Relaxed point defects in YScN2 (R-3m)

Each is one defect in a periodic cell, named by the atoms that it adds and removes. Nearby atoms may have rearranged, and its site needn't be the most stable one. Unless it was free, the lattice is the bulk crystal's, which may come from another functional.

One N vacancy (N29Sc15Y15, charge +1), loosely relaxed in r2SCAN:
59
Lattice="-3.326 -7.6812 5.4293 -8.3151 0.9601 5.4293 -8.3151 -0.9601 -5.4293" pbc="T T T"
Y -8.318 -0.961 -5.396
Sc -10.072 -1.98 -2.77
Sc -6.558 -1.976 -2.769
N -9.97 -3.821 -1.428
N -11.63 -0.968 -1.43
N -4.997 -0.959 -1.446
Y -9.977 -5.765 -0.022
Y -11.63 -2.873 -0.015
Y -8.314 -2.934 0.045
Y -4.999 -2.88 -0.007
N -13.308 -7.682 1.442
N -9.969 -7.675 1.448
N -14.966 -4.8 1.43
N -11.647 -4.816 1.434
N -8.31 -4.779 1.419
N -4.986 -4.797 1.433
N -16.631 -1.918 1.448
N -13.319 -1.919 1.438
N -9.98 -1.92 1.421
N -6.654 -1.911 1.423
N -3.313 -1.911 1.44
Sc -14.934 -6.721 2.716
Sc -8.348 -6.744 2.724
Sc -11.634 -6.603 2.666
Sc -6.648 -3.854 2.718
Sc -3.34 -3.864 2.706
Sc -16.625 -3.825 2.709
Sc -13.31 -3.84 2.71
Sc -9.966 -3.821 2.725
Sc -11.622 -0.963 2.722
Sc -5.006 -0.965 2.718
Sc -8.308 -0.947 2.712
N -16.632 -5.763 3.997
N -13.295 -5.765 3.992
N -9.99 -5.773 3.982
N -6.647 -5.76 3.989
N -3.32 -5.757 3.992
N -14.959 -2.872 3.991
N -11.632 -2.875 3.989
N -8.321 -2.887 3.992
N -4.995 -2.882 3.988
N -9.981 0 3.994
N -6.647 -0.003 3.995
Y -16.635 -7.675 5.405
Y -6.649 -7.675 5.413
Y -14.969 -4.802 5.429
Y -11.641 -4.801 5.43
Y -8.309 -4.793 5.436
Y -4.993 -4.796 5.416
Y -9.976 -1.928 5.417
Y -6.653 -1.925 5.41
Y -13.346 -7.654 5.477
Y -9.934 -7.65 5.486
N -14.951 -6.73 6.843
N -8.33 -6.731 6.845
N -11.642 -6.73 6.853
N -9.981 -3.842 6.862
Sc -13.307 -5.758 8.153
Sc -9.978 -5.746 8.151

One Y vacancy (N30Sc15Y14, charge -3), loosely relaxed in r2SCAN:
59
Lattice="-3.326 -7.6812 5.4293 -8.3151 0.9601 5.4293 -8.3151 -0.9601 -5.4293" pbc="T T T"
Sc -9.942 -1.91 -2.76
Sc -6.708 -1.9 -2.766
N -9.983 -3.85 -1.404
N -11.657 -0.965 -1.407
N -8.314 -0.954 -1.445
N -4.976 -0.955 -1.407
Y -10.041 -5.857 -0.003
Y -11.656 -2.886 -0.022
Y -8.331 -2.896 0.013
Y -4.982 -2.872 -0.021
Y -13.414 -0.009 -0.001
Y -10.005 -0.004 -0.002
N -14.963 -4.798 1.434
N -11.652 -4.822 1.43
N -8.316 -4.786 1.446
N -4.995 -4.785 1.408
N -13.36 -1.93 1.414
N -9.996 -1.945 1.397
N -6.639 -1.929 1.391
N -3.277 -1.897 1.394
N -16.638 -2.036 1.545
N -13.398 -7.62 1.557
N -9.888 -7.624 1.556
Sc -11.653 -6.795 2.66
Sc -14.967 -6.738 2.709
Sc -8.329 -6.741 2.707
Sc -3.315 -3.857 2.706
Sc -16.647 -3.828 2.713
Sc -13.329 -3.849 2.709
Sc -9.982 -3.844 2.709
Sc -6.631 -3.831 2.715
Sc -11.635 -0.945 2.713
Sc -4.993 -0.948 2.715
Sc -8.309 -0.894 2.766
N -3.324 -5.645 3.881
N -10.078 -0.063 3.866
N -6.559 -0.063 3.867
N -16.682 -5.787 4.026
N -13.325 -5.754 4.03
N -6.607 -5.754 4.005
N -9.961 -5.737 4.028
N -14.963 -2.902 4.015
N -11.645 -2.899 3.978
N -8.309 -2.864 3.988
N -4.999 -2.885 3.994
Y -9.956 -7.678 5.424
Y -6.542 -7.67 5.427
Y -4.959 -4.873 5.43
Y -14.979 -4.813 5.446
Y -11.629 -4.792 5.409
Y -8.304 -4.797 5.447
Y -6.696 -1.854 5.423
Y -9.913 -1.831 5.427
N -14.985 -6.729 6.831
N -8.306 -6.72 6.832
N -9.98 -3.832 6.827
N -11.648 -6.732 6.87
Sc -13.247 -5.78 8.195
Sc -10.015 -5.784 8.188

One interstitial N atom (N31Sc15Y15, charge +1, atomic moments summing to 1.4 μB), loosely relaxed in r2SCAN:
61
Lattice="-3.326 -7.6812 5.4293 -8.3151 0.9601 5.4293 -8.3151 -0.9601 -5.4293" pbc="T T T"
Y -8.322 -0.97 -5.383
Sc -10.245 -2.091 -2.836
Sc -6.552 -1.944 -2.737
N -8.721 -1.229 -1.89
N -10.026 -3.863 -1.446
N -11.673 -0.999 -1.436
N -4.953 -0.952 -1.449
N -7.902 -0.693 -1.122
Y -9.974 -5.758 -0.001
Y -14.97 -2.878 0.006
Y -11.648 -2.886 0.011
Y -8.314 -2.893 0.027
Y -5.004 -2.88 -0.013
N -13.344 -7.668 1.39
N -14.956 -4.788 1.447
N -8.308 -4.773 1.408
N -4.994 -4.808 1.426
N -16.661 -1.979 1.383
N -3.4 -1.962 1.382
N -9.968 -1.913 1.404
N -9.981 -7.684 1.463
N -11.64 -4.81 1.451
N -13.314 -1.908 1.453
N -6.644 -1.911 1.459
Sc -14.951 -6.727 2.704
Sc -8.313 -6.71 2.731
Sc -11.617 -6.621 2.687
Sc -3.365 -3.905 2.713
Sc -16.638 -3.822 2.704
Sc -13.304 -3.842 2.715
Sc -9.957 -3.831 2.727
Sc -6.653 -3.844 2.721
Sc -11.626 -0.955 2.721
Sc -8.308 -0.942 2.728
Sc -5.026 -0.988 2.765
N -16.636 -5.754 4.017
N -13.275 -5.783 3.995
N -6.653 -5.758 3.989
N -3.323 -5.762 4.004
N -9.939 -5.722 3.993
N -14.986 -2.853 3.988
N -11.645 -2.888 3.977
N -8.314 -2.877 3.985
N -4.999 -2.887 3.995
N -9.974 -0.003 3.986
N -6.648 0.001 4.01
Y -16.625 -7.673 5.422
Y -6.629 -7.673 5.398
Y -14.968 -4.805 5.425
Y -11.63 -4.806 5.433
Y -8.29 -4.76 5.441
Y -4.989 -4.799 5.429
Y -9.989 -1.943 5.394
Y -13.318 -7.669 5.458
Y -9.809 -7.576 5.645
N -14.939 -6.727 6.84
N -11.628 -6.708 6.893
N -8.239 -6.663 6.92
N -9.984 -3.852 6.869
Sc -13.297 -5.763 8.146
Sc -9.972 -5.716 8.194

One interstitial N atom (N31Sc15Y15, charge +3), loosely relaxed in r2SCAN:
61
Lattice="-3.326 -7.6812 5.4293 -8.3151 0.9601 5.4293 -8.3151 -0.9601 -5.4293" pbc="T T T"
Y -8.32 -0.96 -5.391
Sc -10.144 -1.996 -2.792
N -7.89 -1.169 -1.91
N -9.951 -3.812 -1.433
N -11.642 -0.96 -1.436
N -4.993 -0.988 -1.439
N -8.738 -0.741 -1.227
Y -9.986 -5.757 -0.025
Y -11.618 -2.88 -0.027
Y -4.987 -2.894 0.022
Y -8.314 -2.94 0.084
N -9.977 -7.669 1.427
N -14.962 -4.81 1.435
N -11.645 -4.804 1.439
N -8.328 -4.768 1.425
N -4.997 -4.802 1.445
N -13.232 -1.963 1.381
N -16.614 -1.924 1.442
N -9.975 -1.904 1.437
N -6.665 -1.902 1.409
N -3.331 -1.913 1.437
N -13.31 -7.689 1.457
Sc -11.639 -6.547 2.641
Sc -14.679 -1.152 2.587
Sc -14.948 -6.717 2.726
Sc -8.334 -6.728 2.728
Sc -13.278 -3.882 2.7
Sc -3.34 -3.87 2.709
Sc -16.625 -3.833 2.703
Sc -9.958 -3.831 2.742
Sc -6.648 -3.849 2.726
Sc -5.022 -0.965 2.721
Sc -8.31 -0.939 2.729
Sc -11.593 -0.984 2.766
N -16.636 -5.752 4.005
N -10.009 -5.786 3.99
N -6.655 -5.752 4.004
N -3.33 -5.754 3.995
N -13.305 -5.749 4.007
N -14.94 -2.874 3.986
N -11.623 -2.874 3.991
N -8.318 -2.884 3.999
N -4.993 -2.883 3.984
N -9.989 -0.003 4.004
N -6.648 -0.007 3.999
Y -16.648 -7.667 5.392
Y -6.649 -7.663 5.422
Y -14.99 -4.779 5.449
Y -11.637 -4.799 5.448
Y -8.315 -4.79 5.444
Y -4.999 -4.798 5.42
Y -6.642 -1.952 5.388
Y -9.977 -1.94 5.427
Y -9.916 -7.632 5.517
Y -13.469 -7.572 5.641
N -15.041 -6.672 6.918
N -11.657 -6.726 6.861
N -8.335 -6.725 6.857
N -9.978 -3.843 6.874
Sc -13.319 -5.72 8.208
Sc -9.978 -5.738 8.165

One interstitial N atom (N31Sc15Y15, charge -1), loosely relaxed in r2SCAN:
61
Lattice="-3.326 -7.6812 5.4293 -8.3151 0.9601 5.4293 -8.3151 -0.9601 -5.4293" pbc="T T T"
Y -8.332 -0.971 -5.405
Sc -10.176 -2.062 -2.808
Sc -6.672 -1.867 -2.667
N -8.777 -1.26 -1.82
N -10.062 -3.923 -1.458
N -4.903 -0.948 -1.451
N -11.733 -0.991 -1.426
N -7.848 -0.667 -1.09
Y -13.304 -5.769 0.005
Y -9.97 -5.748 0.005
Y -14.976 -2.864 0.024
Y -11.647 -2.886 0.014
Y -4.999 -2.876 -0.012
Y -8.309 -2.825 -0.027
Y -13.296 -0.003 0.005
Y -9.926 -0.032 -0.045
N -16.68 -2.015 1.339
N -13.359 -7.656 1.353
N -11.638 -4.805 1.449
N -8.309 -4.788 1.403
N -4.99 -4.819 1.414
N -3.407 -1.963 1.375
N -13.301 -1.918 1.444
N -9.955 -1.905 1.396
N -10.015 -7.699 1.471
N -14.955 -4.778 1.453
N -6.625 -1.915 1.488
Sc -14.968 -6.73 2.703
Sc -11.633 -6.747 2.734
Sc -8.287 -6.697 2.732
Sc -9.967 -3.86 2.716
Sc -3.345 -3.879 2.721
Sc -16.648 -3.831 2.699
Sc -13.296 -3.831 2.709
Sc -6.649 -3.815 2.709
Sc -8.307 -0.956 2.726
Sc -11.647 -0.937 2.709
Sc -5.003 -0.981 2.765
N -16.633 -5.753 4.024
N -13.274 -5.791 3.998
N -3.334 -5.771 4.009
N -9.899 -5.67 4.002
N -6.659 -5.748 3.979
N -14.997 -2.854 3.99
N -11.654 -2.897 3.98
N -8.302 -2.869 3.975
N -4.994 -2.893 4.001
N -9.972 -0.015 3.981
N -6.664 0.012 4.022
Y -6.627 -7.668 5.405
Y -14.96 -4.802 5.426
Y -11.628 -4.813 5.423
Y -8.289 -4.766 5.43
Y -9.989 -1.94 5.393
Y -9.815 -7.578 5.607
N -14.947 -6.721 6.839
N -11.614 -6.676 6.93
N -8.226 -6.654 6.935
N -9.982 -3.855 6.86
Sc -13.28 -5.772 8.125
Sc -9.983 -5.73 8.186

One interstitial N atom (N31Sc15Y15, charge -3), loosely relaxed in r2SCAN:
61
Lattice="-3.326 -7.6812 5.4293 -8.3151 0.9601 5.4293 -8.3151 -0.9601 -5.4293" pbc="T T T"
Sc -6.674 -1.964 -2.728
Sc -9.997 -1.908 -2.738
N -11.645 -0.964 -1.743
N -9.97 -3.839 -1.451
N -8.336 -0.972 -1.447
N -4.997 -0.948 -1.418
Y -13.299 -5.754 0.009
Y -9.975 -5.753 0.002
Y -11.656 -2.884 0.004
Y -8.305 -2.888 0.005
Y -4.985 -2.878 -0.016
N -11.654 -0.955 0.774
N -13.28 -7.662 1.381
N -9.989 -7.663 1.437
N -14.998 -4.833 1.428
N -11.642 -4.819 1.435
N -8.326 -4.812 1.432
N -4.953 -4.75 1.437
N -16.672 -1.923 1.408
N -6.616 -1.925 1.41
N -3.322 -1.94 1.374
N -13.606 -2.099 1.542
N -9.68 -2.076 1.568
Sc -14.965 -6.747 2.694
Sc -11.628 -6.715 2.707
Sc -8.281 -6.686 2.698
Sc -16.645 -3.856 2.72
Sc -13.358 -3.835 2.706
Sc -9.931 -3.82 2.701
Sc -6.619 -3.816 2.725
Sc -3.329 -3.843 2.704
Sc -11.626 -0.955 2.713
Sc -8.293 -0.999 2.701
Sc -4.962 -0.938 2.688
N -13.32 -5.773 3.998
N -10.001 -5.771 4.018
N -16.629 -5.742 3.983
N -6.646 -5.719 4.048
N -3.299 -5.732 4.007
N -14.983 -2.893 4.016
N -11.644 -2.902 4.006
N -8.299 -2.915 4.028
N -5.002 -2.886 3.971
N -9.954 0.016 4.018
N -6.633 0.002 3.992
Y -16.643 -7.678 5.425
Y -13.296 -7.678 5.43
Y -9.981 -7.684 5.403
Y -6.65 -7.678 5.408
Y -14.97 -4.785 5.438
Y -11.648 -4.8 5.397
Y -8.319 -4.805 5.426
Y -9.982 -1.921 5.42
Y -6.673 -1.925 5.431
N -8.349 -6.718 6.818
N -11.626 -6.703 6.877
N -9.986 -3.841 6.863
N -14.939 -6.373 7.002
Sc -9.994 -5.768 8.127
Sc -13.32 -5.731 8.133
Y -11.643 -6.723 10.843

One interstitial N atom (N31Sc15Y15, charge +2, atomic moments summing to 0.7 μB), loosely relaxed in r2SCAN:
61
Lattice="-3.326 -7.6812 5.4293 -8.3151 0.9601 5.4293 -8.3151 -0.9601 -5.4293" pbc="T T T"
Y -8.322 -0.961 -5.386
Sc -10.254 -2.098 -2.833
Sc -6.495 -1.983 -2.782
N -8.69 -1.212 -1.928
N -10.018 -3.857 -1.438
N -11.626 -0.99 -1.431
N -4.999 -0.957 -1.439
N -7.921 -0.718 -1.159
Y -9.977 -5.758 -0.007
Y -11.64 -2.893 0.004
Y -8.311 -2.907 0.043
Y -5.012 -2.891 -0.003
N -13.347 -7.665 1.388
N -14.957 -4.781 1.444
N -11.642 -4.811 1.447
N -8.314 -4.771 1.412
N -4.993 -4.812 1.438
N -3.394 -1.956 1.383
N -16.647 -1.939 1.43
N -13.303 -1.916 1.443
N -9.971 -1.911 1.41
N -9.979 -7.678 1.451
N -6.642 -1.904 1.462
Sc -14.937 -6.726 2.705
Sc -8.336 -6.714 2.734
Sc -11.618 -6.594 2.676
Sc -13.3 -3.856 2.719
Sc -3.359 -3.908 2.709
Sc -16.634 -3.827 2.717
Sc -9.962 -3.829 2.728
Sc -6.654 -3.849 2.714
Sc -11.61 -0.969 2.718
Sc -8.311 -0.95 2.73
Sc -5.034 -0.995 2.763
N -16.632 -5.754 4.017
N -13.272 -5.782 4.002
N -6.653 -5.759 3.981
N -3.329 -5.765 3.992
N -9.952 -5.723 3.992
N -14.98 -2.853 3.985
N -11.638 -2.874 3.984
N -8.316 -2.876 4.002
N -5.003 -2.884 4
N -9.988 -0.005 3.993
N -6.643 -0.003 4.008
Y -16.636 -7.67 5.418
Y -6.635 -7.661 5.399
Y -14.968 -4.787 5.428
Y -11.631 -4.804 5.435
Y -8.288 -4.768 5.446
Y -4.997 -4.799 5.427
Y -9.993 -1.946 5.398
Y -6.649 -1.924 5.42
Y -13.35 -7.641 5.51
Y -9.813 -7.576 5.637
N -14.954 -6.725 6.842
N -11.627 -6.728 6.865
N -8.247 -6.672 6.925
N -9.978 -3.85 6.868
Sc -13.314 -5.756 8.158
Sc -9.958 -5.712 8.198

One interstitial Y atom (N30Sc15Y16, charge +3), loosely relaxed in r2SCAN:
61
Lattice="-3.326 -7.6812 5.4293 -8.3151 0.9601 5.4293 -8.3151 -0.9601 -5.4293" pbc="T T T"
Sc -9.966 -1.968 -2.821
Sc -6.755 -1.933 -2.716
N -11.666 -0.974 -1.493
N -8.291 -0.978 -1.493
N -9.97 -3.827 -1.445
N -5.04 -1.003 -1.411
Y -11.63 -8.623 0.005
Y -9.959 -5.741 -0.013
Y -11.638 -2.885 -0.007
Y -8.322 -2.888 -0.004
Y -13.314 -0.003 -0.009
Y -13.291 -5.716 0.081
Y -14.947 -2.913 0.073
Y -5.024 -2.902 0.066
N -13.304 -7.675 1.423
N -9.979 -7.659 1.426
N -11.622 -4.801 1.444
N -8.318 -4.797 1.445
N -9.998 -2.003 1.395
N -16.638 -1.923 1.435
N -3.313 -1.92 1.437
N -14.98 -4.813 1.453
N -4.989 -4.751 1.459
N -13.372 -1.955 1.451
N -6.607 -1.936 1.455
Y -10.001 0.004 2.114
Sc -15.052 -6.705 2.63
Sc -11.566 -6.685 2.634
Sc -8.334 -6.71 2.693
Sc -9.978 -3.864 2.682
Sc -16.645 -3.848 2.719
Sc -6.657 -3.844 2.746
Sc -3.256 -3.747 2.733
Sc -4.893 -0.965 2.725
Sc -13.375 -3.92 2.757
Sc -12.086 -1.213 2.834
Sc -7.887 -1.158 2.845
Sc -4.942 -6.235 2.858
N -16.645 -5.77 3.985
N -9.971 -5.755 3.987
N -13.311 -5.727 3.954
N -6.626 -5.7 4.001
N -3.311 -5.696 4.009
N -14.993 -2.896 4.011
N -11.707 -2.902 4.018
N -8.26 -2.886 3.998
N -4.965 -2.866 4.015
N -6.603 -0.03 4.012
N -9.968 0.006 4.19
Y -13.308 -7.683 4.931
Y -9.976 -7.67 5.413
Y -6.652 -7.665 5.42
Y -14.98 -4.799 5.427
Y -11.641 -4.802 5.422
Y -8.336 -4.802 5.418
Y -9.98 -1.938 5.413
N -15.069 -6.686 6.821
N -11.572 -6.684 6.838
N -8.313 -6.704 6.845
N -9.976 -3.84 6.854
Sc -9.95 -5.729 8.134

N in place of one Y atom (N31Sc15Y14, charge +2), loosely relaxed in r2SCAN:
60
Lattice="-3.326 -7.6812 5.4293 -8.3151 0.9601 5.4293 -8.3151 -0.9601 -5.4293" pbc="T T T"
Sc -10.083 -1.821 -2.656
Sc -6.621 -1.775 -2.698
N -9.959 -3.822 -1.486
N -8.303 -0.971 -1.468
N -11.629 -0.967 -1.428
N -4.96 -0.986 -1.428
Y -8.324 -2.918 -0.062
Y -10.047 -5.874 0.038
Y -11.635 -2.924 -0.016
Y -5.004 -2.889 -0.01
Y -13.434 -0.021 -0.015
Y -10.009 -0.005 0.075
N -16.671 -1.403 1.02
N -14.996 -4.759 1.441
N -11.638 -4.821 1.421
N -8.313 -4.795 1.44
N -5.014 -4.808 1.414
N -13.336 -1.912 1.421
N -6.656 -1.935 1.408
N -3.282 -1.917 1.376
N -13.391 -7.65 1.528
N -10.001 -1.906 1.471
N -9.87 -7.63 1.559
Sc -11.806 -1.062 2.598
Sc -11.633 -6.768 2.694
Sc -14.979 -6.745 2.741
Sc -8.288 -6.725 2.714
Sc -13.39 -3.888 2.697
Sc -9.976 -3.866 2.683
Sc -6.645 -3.866 2.689
Sc -3.28 -3.826 2.71
Sc -8.156 -1.034 2.669
Sc -4.979 -0.96 2.701
Sc -16.646 -4.039 2.811
N -3.32 -5.637 3.862
N -15.017 -2.902 3.946
N -6.543 -0.09 3.869
N -16.664 -5.784 4.009
N -13.324 -5.75 4.009
N -6.597 -5.775 4.005
N -9.98 -5.742 4.037
N -4.992 -2.876 4.006
N -11.634 -2.85 4.001
N -8.305 -2.841 3.999
N -9.468 0.222 4.488
Y -6.599 -1.951 5.323
Y -9.986 -7.67 5.42
Y -4.932 -4.885 5.408
Y -11.66 -4.842 5.385
Y -8.309 -4.813 5.436
Y -10.048 -2.065 5.401
Y -6.679 -7.643 5.498
Y -14.983 -4.831 5.454
N -8.999 0.214 5.625
N -8.292 -6.733 6.82
N -9.941 -3.786 6.828
N -14.938 -6.757 6.919
N -11.635 -6.729 6.903
Sc -13.236 -5.603 8.134
Sc -10.064 -5.838 8.196

N in place of one Y atom (N31Sc15Y14, charge -2, atomic moments summing to 1.4 μB), loosely relaxed in r2SCAN:
60
Lattice="-3.326 -7.6812 5.4293 -8.3151 0.9601 5.4293 -8.3151 -0.9601 -5.4293" pbc="T T T"
Sc -6.707 -1.912 -2.755
Sc -9.928 -1.903 -2.746
N -9.99 -3.864 -1.405
N -11.659 -0.977 -1.384
N -8.317 -0.974 -1.431
N -4.976 -0.971 -1.38
Y -11.654 -2.898 -0.002
Y -8.325 -2.907 0.028
Y -4.99 -2.889 -0.019
Y -15.012 -2.827 0.012
Y -13.426 -0.027 0.021
Y -10.005 -0.027 0.001
Y -6.632 -0.023 0.001
Y -3.211 -0.013 0.011
Y -13.316 -5.818 0.081
Y -9.983 -5.831 0.083
N -11.649 -4.856 1.435
N -14.948 -4.817 1.434
N -8.331 -4.817 1.449
N -5.012 -4.794 1.422
N -9.996 -1.971 1.406
N -6.646 -1.955 1.402
N -13.357 -1.945 1.43
N -3.28 -1.92 1.407
N -13.42 -7.634 1.6
N -9.864 -7.638 1.603
N -16.635 -2.043 1.552
Sc -14.96 -6.76 2.748
Sc -11.651 -6.803 2.686
Sc -13.331 -3.858 2.74
Sc -6.618 -3.852 2.727
Sc -16.66 -3.837 2.729
Sc -9.98 -3.847 2.742
Sc -3.312 -3.739 2.669
Sc -11.65 -0.991 2.724
Sc -4.988 -0.974 2.727
Sc -8.332 -6.755 2.751
Sc -8.301 -0.919 2.769
N -3.334 -5.519 3.792
N -10.107 -0.106 3.865
N -6.53 -0.113 3.865
N -16.703 -5.806 4.04
N -13.327 -5.768 4.047
N -6.588 -5.782 4.025
N -14.962 -2.924 4.02
N -11.646 -2.921 3.985
N -8.313 -2.885 4.004
N -4.985 -2.902 3.993
N -9.963 -5.752 4.053
N -3.303 -6.579 4.549
Y -14.971 -4.821 5.446
Y -9.909 -1.846 5.431
Y -11.637 -4.805 5.451
Y -8.309 -4.804 5.453
N -9.97 -3.84 6.841
N -14.965 -6.737 6.863
N -11.65 -6.745 6.903
N -8.324 -6.727 6.862
Sc -13.362 -5.881 8.146
Sc -9.92 -5.864 8.162

N in place of one Y atom (N31Sc15Y14, charge -4), loosely relaxed in r2SCAN:
60
Lattice="-3.326 -7.6812 5.4293 -8.3151 0.9601 5.4293 -8.3151 -0.9601 -5.4293" pbc="T T T"
Sc -9.972 -1.922 -2.807
Sc -6.743 -1.887 -2.818
N -8.318 -0.96 -1.482
N -10.02 -3.875 -1.407
N -11.696 -0.974 -1.413
N -4.953 -0.965 -1.391
Y -10.069 -5.878 -0.02
Y -11.683 -2.892 -0.041
Y -8.354 -2.905 -0.012
Y -5.004 -2.875 -0.05
Y -13.468 -0.002 -0.003
Y -10.03 -0.008 -0.027
Y -3.241 -0.006 -0.021
N -10.686 -8.092 0.977
N -14.974 -4.798 1.422
N -11.659 -4.842 1.414
N -8.295 -4.751 1.44
N -5.022 -4.789 1.378
N -10.018 -1.951 1.367
N -13.388 -1.923 1.398
N -6.655 -1.937 1.357
N -3.301 -1.914 1.38
N -13.518 -7.642 1.544
N -16.722 -2.125 1.524
N -9.669 -7.489 1.701
Sc -11.653 -6.846 2.589
Sc -15.003 -6.753 2.701
Sc -8.231 -6.679 2.741
Sc -13.36 -3.867 2.692
Sc -9.992 -3.857 2.697
Sc -3.338 -3.864 2.68
Sc -16.67 -3.841 2.703
Sc -6.646 -3.825 2.69
Sc -5.023 -0.956 2.689
Sc -11.643 -0.94 2.696
Sc -8.315 -0.894 2.74
N -3.371 -5.65 3.808
N -6.59 -0.103 3.797
N -11.666 -2.91 3.948
N -10.082 -0.076 3.853
N -16.729 -5.807 4.03
N -13.357 -5.758 4.005
N -9.956 -5.698 4.048
N -6.599 -5.742 4.004
N -14.996 -2.914 3.985
N -8.328 -2.864 3.973
N -5.022 -2.885 3.983
Y -9.964 -7.682 5.386
Y -4.96 -4.902 5.413
Y -14.996 -4.818 5.418
Y -11.648 -4.803 5.377
Y -8.319 -4.793 5.44
Y -9.946 -1.855 5.409
Y -6.732 -1.833 5.407
N -14.951 -6.725 6.819
N -11.664 -6.741 6.829
N -8.336 -6.719 6.816
N -10.006 -3.86 6.816
Sc -13.252 -5.783 8.163
Sc -10.046 -5.791 8.163

N in place of one Y atom (N31Sc15Y14, charge +1, atomic moments summing to 0.7 μB), loosely relaxed in r2SCAN:
60
Lattice="-3.326 -7.6812 5.4293 -8.3151 0.9601 5.4293 -8.3151 -0.9601 -5.4293" pbc="T T T"
Sc -10.062 -1.808 -2.681
Sc -6.643 -1.778 -2.728
N -9.957 -3.82 -1.488
N -8.306 -0.97 -1.474
N -11.633 -0.966 -1.413
N -4.953 -0.981 -1.425
Y -10.05 -5.872 0.035
Y -13.254 -5.841 0.001
Y -11.634 -2.921 -0.029
Y -8.328 -2.914 -0.049
Y -5 -2.889 -0.014
Y -13.432 -0.029 -0.023
Y -10.006 -0.01 0.075
N -16.711 -1.497 0.98
N -11.649 -4.819 1.428
N -8.312 -4.799 1.442
N -5.002 -4.803 1.422
N -15.006 -4.749 1.445
N -13.339 -1.915 1.423
N -6.655 -1.933 1.405
N -3.283 -1.902 1.377
N -10.005 -1.912 1.471
N -13.438 -7.606 1.571
N -9.872 -7.626 1.558
Sc -11.798 -1.056 2.609
Sc -11.653 -6.758 2.695
Sc -14.978 -6.743 2.746
Sc -8.283 -6.729 2.729
Sc -13.391 -3.881 2.707
Sc -9.973 -3.866 2.684
Sc -6.643 -3.86 2.699
Sc -3.29 -3.824 2.707
Sc -8.175 -1.02 2.682
Sc -4.973 -0.963 2.702
Sc -16.656 -4.027 2.807
N -3.322 -5.636 3.875
N -15.019 -2.895 3.946
N -6.528 -0.085 3.856
N -16.667 -5.775 4.023
N -6.593 -5.77 4.01
N -13.324 -5.747 4.032
N -9.981 -5.744 4.032
N -11.642 -2.855 3.987
N -8.302 -2.869 3.991
N -4.986 -2.882 4
N -9.505 0.118 4.444
Y -6.614 -1.94 5.334
Y -9.973 -7.669 5.421
Y -11.662 -4.833 5.397
Y -8.307 -4.817 5.438
Y -10.039 -2.042 5.406
Y -6.644 -7.64 5.493
Y -14.977 -4.824 5.467
N -8.885 0.272 5.549
N -8.301 -6.732 6.824
N -9.945 -3.802 6.834
N -14.942 -6.757 6.922
N -11.64 -6.734 6.904
Sc -10.048 -5.829 8.191
Sc -13.225 -5.632 8.154

N in place of one Y atom (N31Sc15Y14, charge -1, atomic moments summing to 0.7 μB), loosely relaxed in r2SCAN:
60
Lattice="-3.326 -7.6812 5.4293 -8.3151 0.9601 5.4293 -8.3151 -0.9601 -5.4293" pbc="T T T"
Sc -9.913 -1.905 -2.749
Sc -6.707 -1.909 -2.746
N -9.994 -3.879 -1.405
N -11.653 -0.972 -1.407
N -8.322 -0.974 -1.434
N -4.976 -0.973 -1.387
Y -11.65 -2.898 -0.006
Y -8.322 -2.899 0.029
Y -4.997 -2.889 -0.024
Y -15.032 -2.813 0.022
Y -13.414 -0.013 0.023
Y -10.003 -0.028 -0.007
Y -6.636 -0.029 -0.018
Y -3.214 -0.004 0.004
Y -9.967 -5.805 0.106
Y -13.373 -5.749 0.129
N -14.968 -4.803 1.44
N -11.655 -4.844 1.434
N -8.328 -4.813 1.448
N -4.998 -4.802 1.44
N -9.995 -1.963 1.408
N -13.358 -1.941 1.423
N -6.642 -1.949 1.413
N -3.287 -1.938 1.422
N -16.642 -2.043 1.546
N -13.398 -7.621 1.555
N -9.866 -7.632 1.599
Sc -11.642 -6.785 2.686
Sc -16.668 -3.851 2.743
Sc -6.612 -3.854 2.723
Sc -9.984 -3.838 2.738
Sc -3.308 -3.732 2.663
Sc -11.663 -0.995 2.712
Sc -4.967 -0.976 2.708
Sc -8.311 -0.915 2.749
Sc -14.955 -6.75 2.756
Sc -8.329 -6.749 2.753
Sc -13.333 -3.839 2.755
N -3.36 -5.656 3.87
N -10.106 -0.095 3.866
N -6.541 -0.073 3.864
N -16.692 -5.809 4.037
N -13.331 -5.769 4.037
N -6.589 -5.775 4.033
N -14.968 -2.923 4.025
N -11.647 -2.914 3.99
N -8.319 -2.882 4.014
N -4.972 -2.918 3.992
N -9.964 -5.751 4.05
N -3.248 -6.642 4.584
Y -14.972 -4.82 5.448
Y -8.315 -4.799 5.434
Y -9.922 -1.842 5.417
Y -11.646 -4.81 5.455
N -14.968 -6.735 6.861
N -11.648 -6.743 6.896
N -8.313 -6.734 6.851
N -9.994 -3.873 6.89
Sc -13.395 -5.892 8.115
Sc -9.842 -5.888 8.091
